Relaxed structures from a DFT study of gaseous Ti(OiPr)4; name: tetraisopropoxotitanium (TTIP)

They can include metastable forms and fragments. An ion may have rearranged or come apart. Learned potentials proposed many of the starting structures.

The neutral form of Ti(OiPr)4 (12 C, 28 H, 4 O and 1 Ti atoms, singlet), relaxed in ωB97X-D3(BJ):
45
pbc="F F F"
Ti -0.047 -0.006 0.801
C -1.875 -2.998 1.479
C -2.522 -1.796 0.8
C -2.783 -2.031 -0.685
O -1.713 -0.647 0.97
H -2.521 -3.887 1.398
H -1.704 -2.787 2.546
H -0.903 -3.222 1.014
H -3.485 -1.579 1.299
H -3.458 -2.888 -0.834
H -3.246 -1.142 -1.14
H -1.837 -2.239 -1.21
C -1.978 2.253 -1.04
C -0.643 1.787 -1.612
C -0.807 0.941 -2.871
O 0.073 1.046 -0.641
H -1.818 2.852 -0.131
H -2.601 1.386 -0.772
H -2.523 2.869 -1.772
H -0.027 2.673 -1.855
H -1.411 0.047 -2.649
H 0.175 0.615 -3.246
H -1.311 1.514 -3.665
C 3.033 -0.892 -0.826
C 2.006 -1.92 -0.364
C 1.197 -2.491 -1.525
O 1.137 -1.342 0.593
H 3.738 -1.34 -1.545
H 2.525 -0.043 -1.312
H 3.607 -0.509 0.031
H 2.533 -2.749 0.145
H 0.648 -1.683 -2.035
H 1.856 -2.982 -2.259
H 0.471 -3.234 -1.162
C 0.61 3.356 2.083
C 1.203 2.042 2.583
C 2.593 1.78 2.009
O 0.329 0.972 2.27
H 0.542 3.343 0.983
H -0.4 3.501 2.495
H 1.238 4.21 2.384
H 1.274 2.078 3.686
H 3.301 2.565 2.318
H 2.553 1.767 0.907
H 2.974 0.807 2.356

The cation of Ti(OiPr)4 (12 C, 28 H, 4 O and 1 Ti atoms, charge +1, doublet), relaxed in ωB97X-D3(BJ):
45
pbc="F F F"
Ti -0.07 0.03 0.653
C -1.948 -2.931 1.496
C -2.556 -1.781 0.709
C -2.833 -2.118 -0.748
O -1.666 -0.652 0.759
H -2.639 -3.787 1.513
H -1.75 -2.633 2.537
H -1.003 -3.259 1.035
H -3.484 -1.441 1.197
H -3.558 -2.942 -0.815
H -3.253 -1.249 -1.277
H -1.906 -2.432 -1.254
C -2.045 2.375 -1.203
C -0.665 1.926 -1.656
C -0.698 0.954 -2.826
O 0.019 1.296 -0.557
H -1.973 3.065 -0.347
H -2.654 1.508 -0.905
H -2.562 2.9 -2.02
H -0.05 2.803 -1.922
H -1.29 0.061 -2.564
H 0.32 0.639 -3.102
H -1.161 1.428 -3.704
C 3.071 -0.852 -1.018
C 2.119 -1.862 -0.398
C 1.351 -2.677 -1.428
O 1.172 -1.177 0.439
H 3.813 -1.366 -1.647
H 2.518 -0.137 -1.648
H 3.615 -0.293 -0.242
H 2.671 -2.54 0.274
H 0.774 -2.011 -2.092
H 2.048 -3.26 -2.048
H 0.659 -3.378 -0.938
C 0.502 3.269 2.491
C 1.261 1.898 2.729
C 2.52 1.783 1.889
O 0.295 0.973 2.441
H 0.258 3.365 1.424
H -0.405 3.323 3.106
H 1.214 4.05 2.795
H 1.447 1.864 3.821
H 3.24 2.559 2.188
H 2.294 1.911 0.818
H 2.988 0.799 2.044

The anion of Ti(OiPr)4 (12 C, 28 H, 4 O and 1 Ti atoms, charge -1, doublet), relaxed in ωB97X-D3(BJ):
45
pbc="F F F"
Ti 0.031 0.235 0.773
C -3.007 -1.717 0.509
C -2.011 -1.723 1.673
C -2.692 -2.107 2.989
O -1.397 -0.474 1.811
H -3.48 -2.706 0.373
H -3.798 -0.971 0.696
H -2.491 -1.44 -0.422
H -1.242 -2.497 1.453
H -1.954 -2.111 3.807
H -3.161 -3.105 2.931
H -3.471 -1.365 3.237
C 3.162 -2.359 -0.41
C 1.777 -1.728 -0.591
C 0.75 -2.759 -1.07
O 1.37 -1.141 0.61
H 3.535 -2.807 -1.348
H 3.116 -3.144 0.364
H 3.882 -1.595 -0.075
H 1.857 -0.957 -1.389
H 1.061 -3.239 -2.015
H 0.618 -3.541 -0.302
H -0.216 -2.259 -1.236
C 2.788 3.07 1.915
C 1.811 2.679 0.802
C 2.536 1.966 -0.346
O 0.783 1.896 1.33
H 3.258 2.163 2.331
H 3.583 3.742 1.543
H 2.248 3.578 2.729
H 1.378 3.62 0.391
H 1.818 1.688 -1.134
H 3.002 1.038 0.025
H 3.318 2.607 -0.791
C -2.278 0.764 -2.73
C -1.67 1.249 -1.41
C -1.209 2.708 -1.516
O -0.61 0.413 -1.049
H -1.512 0.795 -3.524
H -3.137 1.386 -3.041
H -2.619 -0.279 -2.63
H -2.474 1.21 -0.639
H -0.79 3.038 -0.553
H -2.041 3.382 -1.79
H -0.419 2.795 -2.281
